Relaxed structures from a DFT study of the reaction O-H* + (O)2GaMe* → (O)3Ga* + CH4 (later ligand exchange; following O-H* + GaMe3 → O-GaMe2* + CH4 and then O-H* + O-GaMe2* → (O)2GaMe* + CH4; the grafted Ga is bonded to two O and two OH of the surface) on hydroxylated β-Ga2O3(010), with 5.8 terminal OH and 5.8 bridging OH per nm²

They can include metastable forms and reference structures, such as a clean host or a free molecule. Learned potentials proposed many of the starting structures, and made any amorphous part.

A slab (Ga49H29O88), relaxed in r2SCAN+rVV10 with the first 64 atoms held:
166
Lattice="11.595 0 0 -2.9132 11.8541 0 0 0 27.5" pbc="T T F"
H 0.086 2.013 6
H 5.876 2.017 6.003
H 3.481 5.823 6.08
H 9.279 5.826 6.08
H 0.776 6.104 6.14
H 6.575 6.106 6.142
H 3.143 9.469 6.338
H 8.938 9.467 6.337
O 2.661 6.245 6.366
O 8.458 6.245 6.366
O -0.102 5.953 6.536
O 5.697 5.956 6.538
O 2.764 10.25 6.752
O 8.56 10.249 6.75
O -0.211 1.915 6.909
O 5.583 1.913 6.912
H -0.789 7.461 7.334
H 5.008 7.463 7.335
H 4.661 0.448 7.402
H 10.461 0.448 7.402
H -1.98 11.414 7.382
H 3.818 11.414 7.382
H 4.384 3.201 7.571
H 10.173 3.206 7.567
Ga 0.117 4.928 8.009
Ga 5.914 4.929 8.009
Ga 2.827 6.977 7.999
Ga 8.624 6.977 8
O 1.466 0.061 8.066
O 7.262 0.062 8.067
O -1.32 7.886 8.054
O 4.476 7.888 8.054
O 1.3 11.826 8.138
O 7.098 11.827 8.137
O 1.547 3.789 8.156
O 7.344 3.789 8.156
O 4.306 3.982 8.152
O 10.102 3.982 8.155
O 1.374 8.075 8.206
O 7.172 8.075 8.206
Ga 1.709 9.922 8.244
Ga 7.506 9.922 8.244
Ga 1.116 1.959 8.26
Ga 6.912 1.959 8.261
Ga 2.921 4.041 9.534
Ga 8.717 4.042 9.535
Ga 4.236 1.048 9.644
Ga 10.034 1.049 9.644
O 2.686 2.036 9.598
O 8.483 2.036 9.598
O 0.06 5.902 9.586
O 5.857 5.903 9.587
O 2.857 5.961 9.554
O 8.654 5.961 9.554
Ga -0.03 7.827 9.558
Ga 5.768 7.827 9.558
O 0.17 9.834 9.603
O 5.967 9.835 9.604
Ga -1.381 10.825 9.586
Ga 4.416 10.825 9.586
O 2.834 9.941 9.747
O 8.632 9.941 9.747
O 0.026 1.931 9.768
O 5.823 1.93 9.769
O 4.147 3.979 11.05
O 9.955 3.982 11.047
O 4.51 7.882 11.043
O 1.538 3.854 11.128
O 7.345 3.85 11.131
Ga 5.762 4.832 11.063
Ga -0.032 4.857 11.086
Ga 2.899 7.009 11.07
Ga 8.698 6.987 11.091
O -1.292 7.873 11.051
O 1.327 8.011 11.144
O 7.133 8.007 11.14
O 4.271 0.045 11.183
O 10.075 0.044 11.185
Ga 1.325 1.873 11.216
Ga 7.132 1.868 11.213
Ga 1.545 9.987 11.209
Ga 7.353 9.987 11.211
O -1.406 11.818 11.152
O 4.402 11.813 11.155
O 2.764 2.066 12.646
Ga 8.797 4.039 12.555
Ga 2.965 4.055 12.557
O 0.035 5.898 12.6
O 5.854 5.895 12.563
O 2.813 5.972 12.592
O 8.634 5.958 12.624
Ga -0.138 7.817 12.589
Ga 5.686 7.81 12.564
O 0.096 9.803 12.642
O 5.9 9.794 12.65
Ga 4.343 1.08 12.712
Ga 10.144 1.058 12.728
O 0.157 1.933 12.743
O 5.966 1.918 12.727
O 8.569 2.053 12.651
O 2.716 9.945 12.735
O 8.511 9.939 12.741
Ga -1.472 10.815 12.706
Ga 4.331 10.804 12.704
O 10.082 3.944 14.03
O 4.273 4.007 13.998
O 4.404 7.835 14.021
O 7.389 3.867 14.147
Ga 0.052 4.9 14.149
Ga 5.857 4.892 14.081
Ga 2.808 6.968 14.137
O -1.385 7.88 14.078
O 4.282 0.061 14.237
Ga 1.395 1.911 14.235
Ga 7.191 1.861 14.24
O 1.625 3.914 14.155
Ga 8.638 6.955 14.193
O 7.064 7.932 14.17
O 1.277 7.987 14.174
Ga 7.251 9.949 14.225
Ga 1.463 10 14.215
O -1.435 11.838 14.245
O 10.075 0.032 14.254
O 4.372 11.811 14.259
Ga 3.175 4.003 15.504
Ga 8.869 3.963 15.454
Ga 5.526 7.839 15.529
O 5.825 1.958 15.646
O 8.594 2.135 15.625
O 2.765 2.166 15.621
O 0.034 5.928 15.638
O 5.921 5.933 15.61
Ga -0.174 7.924 15.563
O 5.855 9.69 15.587
O 0.077 9.788 15.574
O 8.694 5.841 15.677
O 2.841 5.898 15.674
O 2.751 9.907 15.735
O 8.55 9.866 15.72
Ga 4.202 1.039 15.807
Ga 10.042 1.02 15.82
O 0.071 2 15.772
Ga -1.421 10.799 15.793
Ga 4.409 10.793 15.814
H 5.756 2.75 16.212
H 5.451 5.453 16.332
H 3.381 6.397 16.357
H 0.641 1.573 16.454
H 8.008 10.199 16.466
H 2.212 10.3 16.46
O 4.511 4.035 16.848
Ga -1.417 6.018 16.828
O 4.461 7.506 17.012
O 9.818 4.22 17.235
O -1.027 7.704 17.208
O 1.47 0.031 17.253
O 4.403 0.029 17.289
O 10.21 0.012 17.309
H 10.583 3.645 17.36
H 4.098 8.284 17.446
O 4.562 11.525 17.447
H 6.664 0.115 17.723
H 0.625 11.734 17.7
H 6.407 11.726 17.683
H 4.224 4.009 17.765
H -2.245 11.717 17.769

A slab (Ga49H29O88), relaxed in r2SCAN+rVV10 with the first 64 atoms held:
166
Lattice="11.595 0 0 -2.9132 11.8541 0 0 0 27.5" pbc="T T F"
H 0.086 2.013 6
H 5.876 2.017 6.003
H 3.481 5.823 6.08
H 9.279 5.826 6.08
H 0.776 6.104 6.14
H 6.575 6.106 6.142
H 3.143 9.469 6.338
H 8.938 9.467 6.337
O 2.661 6.245 6.366
O 8.458 6.245 6.366
O -0.102 5.953 6.536
O 5.697 5.956 6.538
O 2.764 10.25 6.752
O 8.56 10.249 6.75
O -0.211 1.915 6.909
O 5.583 1.913 6.912
H -0.789 7.461 7.334
H 5.008 7.463 7.335
H 4.661 0.448 7.402
H 10.461 0.448 7.402
H -1.98 11.414 7.382
H 3.818 11.414 7.382
H 4.384 3.201 7.571
H 10.173 3.206 7.567
Ga 0.117 4.928 8.009
Ga 5.914 4.929 8.009
Ga 2.827 6.977 7.999
Ga 8.624 6.977 8
O 1.466 0.061 8.066
O 7.262 0.062 8.067
O -1.32 7.886 8.054
O 4.476 7.888 8.054
O 1.3 11.826 8.138
O 7.098 11.827 8.137
O 1.547 3.789 8.156
O 7.344 3.789 8.156
O 4.306 3.982 8.152
O 10.102 3.982 8.155
O 1.374 8.075 8.206
O 7.172 8.075 8.206
Ga 1.709 9.922 8.244
Ga 7.506 9.922 8.244
Ga 1.116 1.959 8.26
Ga 6.912 1.959 8.261
Ga 2.921 4.041 9.534
Ga 8.717 4.042 9.535
Ga 4.236 1.048 9.644
Ga 10.034 1.049 9.644
O 2.686 2.036 9.598
O 8.483 2.036 9.598
O 0.06 5.902 9.586
O 5.857 5.903 9.587
O 2.857 5.961 9.554
O 8.654 5.961 9.554
Ga -0.03 7.827 9.558
Ga 5.768 7.827 9.558
O 0.17 9.834 9.603
O 5.967 9.835 9.604
Ga -1.381 10.825 9.586
Ga 4.416 10.825 9.586
O 2.834 9.941 9.747
O 8.632 9.941 9.747
O 0.026 1.931 9.768
O 5.823 1.93 9.769
O 4.146 3.977 11.05
O -1.3 7.88 11.036
O 4.509 7.879 11.043
O 7.342 3.847 11.135
O 1.534 3.851 11.137
O 9.949 3.982 11.051
Ga 5.761 4.831 11.066
Ga -0.038 4.851 11.084
Ga 2.899 7.008 11.068
Ga 8.692 6.99 11.084
O 1.326 8.015 11.135
O 7.131 8.009 11.136
O 10.077 0.046 11.189
O 4.267 0.05 11.187
Ga 1.319 1.872 11.225
Ga 7.133 1.869 11.216
Ga 1.545 9.996 11.205
Ga 7.354 9.991 11.214
O -1.402 11.817 11.158
O 4.402 11.813 11.152
Ga -0.136 7.826 12.548
Ga 2.968 4.046 12.56
Ga 8.791 4.038 12.572
O 0.036 5.91 12.592
O 5.849 5.89 12.569
O 2.81 5.961 12.584
O 8.624 5.959 12.607
Ga 5.692 7.808 12.562
O 0.093 9.809 12.647
O 5.904 9.79 12.644
Ga 4.337 1.079 12.722
Ga 10.144 1.052 12.743
O 5.961 1.916 12.729
O 8.571 2.048 12.65
O 2.76 2.071 12.665
O 2.716 9.948 12.725
O 8.517 9.937 12.744
Ga -1.475 10.825 12.72
Ga 4.337 10.798 12.695
O 0.164 1.917 12.753
O 4.268 4.017 14.005
O 10.068 3.987 14.028
O 4.406 7.84 14.016
O -1.401 7.881 14.044
Ga 0.043 4.918 14.141
Ga 5.871 4.877 14.087
Ga 2.828 6.951 14.127
O 1.301 7.985 14.123
O 4.255 0.051 14.245
Ga 7.183 1.855 14.24
O 1.607 3.928 14.192
O 7.404 3.864 14.167
Ga 8.624 6.933 14.18
O 7.063 7.931 14.16
Ga 7.263 9.937 14.234
Ga 1.48 9.998 14.21
O 4.356 11.797 14.25
O 10.085 0.01 14.262
Ga 1.378 1.913 14.277
O -1.447 11.836 14.279
Ga -0.151 7.892 15.44
Ga 8.907 3.909 15.524
Ga 3.182 4.004 15.518
Ga 5.528 7.835 15.525
O 5.797 1.958 15.632
O 8.545 2.074 15.606
O 2.754 2.17 15.642
O 5.916 5.934 15.609
O 0.058 6.016 15.63
O 0.07 9.718 15.586
O 5.859 9.682 15.582
O -0.024 2 15.669
O 2.84 5.908 15.68
O 8.703 5.882 15.679
O 2.745 9.902 15.735
Ga 4.184 1.032 15.822
Ga 9.998 0.991 15.838
O 8.565 9.837 15.759
Ga -1.404 10.794 15.813
Ga 4.411 10.785 15.804
H 5.759 2.735 16.218
H -0.064 2.755 16.28
H 5.455 5.455 16.338
H 3.386 6.409 16.356
H 2.215 10.33 16.451
H 8.025 10.279 16.463
Ga -1.388 5.798 16.801
O 4.508 4.047 16.864
O 4.462 7.514 17.013
O 9.979 4.055 17.072
O -1.01 7.571 17.262
O 1.511 11.842 17.274
O 7.352 11.781 17.272
H 4.099 8.299 17.434
O -1.243 11.515 17.45
O 4.587 11.498 17.443
H -1.717 8.165 17.541
H 0.84 0.058 17.744
H 6.702 0.105 17.725
H 6.487 11.631 17.694
H 0.642 11.678 17.681
H 4.214 4.016 17.779

A slab (Ga49H29O88), relaxed in r2SCAN+rVV10 with the first 64 atoms held:
166
Lattice="11.595 0 0 -2.9132 11.8541 0 0 0 27.5" pbc="T T F"
H 0.086 2.013 6
H 5.876 2.017 6.003
H 3.481 5.823 6.08
H 9.279 5.826 6.08
H 0.776 6.104 6.14
H 6.575 6.106 6.142
H 3.143 9.469 6.338
H 8.938 9.467 6.337
O 2.661 6.245 6.366
O 8.458 6.245 6.366
O -0.102 5.953 6.536
O 5.697 5.956 6.538
O 2.764 10.25 6.752
O 8.56 10.249 6.75
O -0.211 1.915 6.909
O 5.583 1.913 6.912
H -0.789 7.461 7.334
H 5.008 7.463 7.335
H 4.661 0.448 7.402
H 10.461 0.448 7.402
H -1.98 11.414 7.382
H 3.818 11.414 7.382
H 4.384 3.201 7.571
H 10.173 3.206 7.567
Ga 0.117 4.928 8.009
Ga 5.914 4.929 8.009
Ga 2.827 6.977 7.999
Ga 8.624 6.977 8
O 1.466 0.061 8.066
O 7.262 0.062 8.067
O -1.32 7.886 8.054
O 4.476 7.888 8.054
O 1.3 11.826 8.138
O 7.098 11.827 8.137
O 1.547 3.789 8.156
O 7.344 3.789 8.156
O 4.306 3.982 8.152
O 10.102 3.982 8.155
O 1.374 8.075 8.206
O 7.172 8.075 8.206
Ga 1.709 9.922 8.244
Ga 7.506 9.922 8.244
Ga 1.116 1.959 8.26
Ga 6.912 1.959 8.261
Ga 2.921 4.041 9.534
Ga 8.717 4.042 9.535
Ga 4.236 1.048 9.644
Ga 10.034 1.049 9.644
O 2.686 2.036 9.598
O 8.483 2.036 9.598
O 0.06 5.902 9.586
O 5.857 5.903 9.587
O 2.857 5.961 9.554
O 8.654 5.961 9.554
Ga -0.03 7.827 9.558
Ga 5.768 7.827 9.558
O 0.17 9.834 9.603
O 5.967 9.835 9.604
Ga -1.381 10.825 9.586
Ga 4.416 10.825 9.586
O 2.834 9.941 9.747
O 8.632 9.941 9.747
O 0.026 1.931 9.768
O 5.823 1.93 9.769
O -1.296 7.876 11.039
O 4.51 7.885 11.042
O 7.343 3.849 11.138
O 1.534 3.855 11.135
O 4.146 3.978 11.051
O 9.95 3.986 11.058
Ga 5.763 4.832 11.068
Ga -0.038 4.86 11.097
Ga 2.902 7.011 11.065
Ga 8.692 6.991 11.078
O 1.327 8.01 11.136
O 7.13 8.01 11.134
O 10.076 0.046 11.187
O 4.267 0.05 11.187
Ga 1.318 1.876 11.217
Ga 7.132 1.873 11.217
Ga 1.545 9.994 11.207
Ga 7.349 9.99 11.21
O -1.403 11.819 11.153
O 4.4 11.816 11.151
Ga 8.8 4.039 12.588
Ga 2.965 4.056 12.559
O 0.03 5.899 12.623
O 5.846 5.893 12.571
O 2.812 5.97 12.582
O 8.624 5.959 12.599
Ga -0.131 7.817 12.552
Ga 5.689 7.812 12.563
O 0.101 9.803 12.642
O 5.899 9.8 12.641
Ga 10.141 1.05 12.738
Ga 4.342 1.077 12.722
O 0.157 1.926 12.745
O 5.963 1.916 12.733
O 2.761 2.07 12.66
O 8.572 2.051 12.651
O 2.714 9.947 12.73
O 8.512 9.936 12.739
Ga -1.473 10.807 12.7
Ga 4.331 10.803 12.695
O 4.266 4.014 14.004
O -1.403 7.904 14.032
O 4.397 7.852 14.014
O 10.057 3.977 14.067
Ga 5.867 4.88 14.089
Ga 2.822 6.957 14.125
O 7.049 7.947 14.144
O 1.292 7.984 14.141
O 4.263 0.055 14.249
Ga 1.398 1.905 14.231
Ga 7.194 1.859 14.243
O 1.612 3.935 14.177
O 7.395 3.862 14.179
Ga 0.032 4.904 14.188
Ga 8.619 6.961 14.151
Ga 7.254 9.946 14.227
Ga 1.478 9.999 14.219
O -1.422 11.825 14.245
O 4.362 11.801 14.249
O 10.093 0.021 14.265
Ga -0.173 7.891 15.448
Ga 3.168 4.009 15.51
Ga 5.517 7.842 15.523
O 8.569 2.077 15.599
O 2.749 2.168 15.636
Ga 8.873 3.932 15.563
O 5.896 5.943 15.607
O 8.67 5.924 15.639
O 0.067 9.723 15.596
O 5.862 9.688 15.589
O 0.049 2.014 15.676
O 5.811 1.951 15.65
O 2.824 5.911 15.676
O 0.011 6.013 15.675
O 2.749 9.922 15.744
Ga 4.188 1.041 15.821
Ga 10.041 1.034 15.831
O 8.568 9.837 15.759
Ga -1.405 10.806 15.788
Ga 4.419 10.8 15.808
H 5.764 2.736 16.225
H 5.435 5.463 16.335
H 3.367 6.414 16.354
H 0.567 1.941 16.491
H 2.215 10.343 16.461
H 8.022 10.286 16.45
Ga 10.119 5.841 16.827
O 4.491 4.045 16.858
O 4.44 7.524 17.006
O 9.746 4.15 17.201
O -1.097 7.63 17.241
O 1.478 11.848 17.276
O 7.382 11.821 17.273
H -1.845 8.215 17.413
H 4.071 8.307 17.423
O 4.624 11.511 17.445
O -1.338 11.687 17.362
H 6.775 0.179 17.721
H 0.614 11.703 17.694
H 6.51 11.678 17.685
H -2.229 11.768 17.736
H 4.197 4.041 17.773

A slab (Ga49H29O88), relaxed in r2SCAN+rVV10 with the first 64 atoms held:
166
Lattice="11.595 0 0 -2.9132 11.8541 0 0 0 27.5" pbc="T T F"
H 0.086 2.013 6
H 5.876 2.017 6.003
H 3.481 5.823 6.08
H 9.279 5.826 6.08
H 0.776 6.104 6.14
H 6.575 6.106 6.142
H 3.143 9.469 6.338
H 8.938 9.467 6.337
O 2.661 6.245 6.366
O 8.458 6.245 6.366
O -0.102 5.953 6.536
O 5.697 5.956 6.538
O 2.764 10.25 6.752
O 8.56 10.249 6.75
O -0.211 1.915 6.909
O 5.583 1.913 6.912
H -0.789 7.461 7.334
H 5.008 7.463 7.335
H 4.661 0.448 7.402
H 10.461 0.448 7.402
H -1.98 11.414 7.382
H 3.818 11.414 7.382
H 4.384 3.201 7.571
H 10.173 3.206 7.567
Ga 0.117 4.928 8.009
Ga 5.914 4.929 8.009
Ga 2.827 6.977 7.999
Ga 8.624 6.977 8
O 1.466 0.061 8.066
O 7.262 0.062 8.067
O -1.32 7.886 8.054
O 4.476 7.888 8.054
O 1.3 11.826 8.138
O 7.098 11.827 8.137
O 1.547 3.789 8.156
O 7.344 3.789 8.156
O 4.306 3.982 8.152
O 10.102 3.982 8.155
O 1.374 8.075 8.206
O 7.172 8.075 8.206
Ga 1.709 9.922 8.244
Ga 7.506 9.922 8.244
Ga 1.116 1.959 8.26
Ga 6.912 1.959 8.261
Ga 2.921 4.041 9.534
Ga 8.717 4.042 9.535
Ga 4.236 1.048 9.644
Ga 10.034 1.049 9.644
O 2.686 2.036 9.598
O 8.483 2.036 9.598
O 0.06 5.902 9.586
O 5.857 5.903 9.587
O 2.857 5.961 9.554
O 8.654 5.961 9.554
Ga -0.03 7.827 9.558
Ga 5.768 7.827 9.558
O 0.17 9.834 9.603
O 5.967 9.835 9.604
Ga -1.381 10.825 9.586
Ga 4.416 10.825 9.586
O 2.834 9.941 9.747
O 8.632 9.941 9.747
O 0.026 1.931 9.768
O 5.823 1.93 9.769
O 4.145 3.976 11.05
O -1.3 7.88 11.036
O 4.509 7.879 11.044
O 7.342 3.847 11.135
O 1.534 3.851 11.138
O 9.949 3.982 11.051
Ga 5.761 4.831 11.065
Ga -0.039 4.851 11.084
Ga 2.899 7.008 11.068
Ga 8.692 6.99 11.083
O 1.326 8.015 11.135
O 7.131 8.009 11.136
O 4.267 0.05 11.187
O 10.077 0.046 11.189
Ga 1.319 1.872 11.225
Ga 7.133 1.869 11.216
Ga 1.546 9.996 11.205
Ga 7.354 9.991 11.214
O -1.403 11.817 11.158
O 4.402 11.813 11.152
Ga -0.136 7.827 12.548
Ga 2.967 4.046 12.56
Ga 8.791 4.038 12.572
O 0.036 5.91 12.592
O 5.849 5.89 12.569
O 2.81 5.962 12.584
O 8.624 5.959 12.607
Ga 5.692 7.807 12.562
O 0.093 9.808 12.647
O 5.904 9.79 12.644
Ga 4.337 1.078 12.722
Ga 10.144 1.051 12.743
O 5.961 1.916 12.729
O 8.571 2.048 12.651
O 2.76 2.07 12.666
O 2.716 9.948 12.725
O 8.517 9.936 12.744
Ga -1.475 10.825 12.72
Ga 4.337 10.797 12.695
O 0.164 1.917 12.753
O 4.268 4.017 14.005
O 10.068 3.988 14.028
O 4.405 7.841 14.016
O -1.401 7.88 14.044
Ga 0.043 4.918 14.141
Ga 5.871 4.877 14.086
Ga 2.828 6.951 14.127
O 1.301 7.985 14.124
O 4.255 0.051 14.246
Ga 7.184 1.854 14.24
O 1.607 3.928 14.192
O 7.404 3.864 14.167
Ga 8.624 6.933 14.18
O 7.062 7.931 14.159
Ga 7.263 9.936 14.234
Ga 1.48 9.998 14.211
O 4.357 11.796 14.249
O 10.085 0.01 14.262
Ga 1.379 1.913 14.276
O -1.447 11.835 14.279
Ga -0.151 7.892 15.44
Ga 8.907 3.909 15.524
Ga 3.183 4.004 15.518
Ga 5.528 7.834 15.524
O 5.797 1.957 15.633
O 8.546 2.074 15.605
O 2.754 2.171 15.641
O 5.916 5.934 15.608
O 0.059 6.016 15.631
O 0.07 9.718 15.585
O 5.86 9.681 15.583
O -0.024 2.001 15.668
O 2.84 5.908 15.68
O 8.703 5.882 15.679
O 2.745 9.903 15.736
Ga 4.183 1.032 15.822
Ga 9.998 0.992 15.839
O 8.566 9.835 15.758
Ga -1.404 10.794 15.813
Ga 4.411 10.784 15.804
H 5.762 2.733 16.22
H -0.062 2.755 16.28
H 5.454 5.454 16.336
H 3.386 6.409 16.356
H 2.215 10.333 16.452
H 8.026 10.275 16.463
Ga -1.389 5.798 16.802
O 4.508 4.047 16.864
O 4.462 7.513 17.013
O 9.978 4.055 17.073
O -1.013 7.572 17.262
O 1.509 11.841 17.273
O 7.356 11.783 17.273
H 4.097 8.297 17.434
O -1.246 11.516 17.449
O 4.591 11.5 17.441
H -1.724 8.165 17.533
H 0.835 0.054 17.743
H 6.708 0.113 17.723
H 6.491 11.632 17.695
H 0.64 11.678 17.681
H 4.214 4.027 17.779
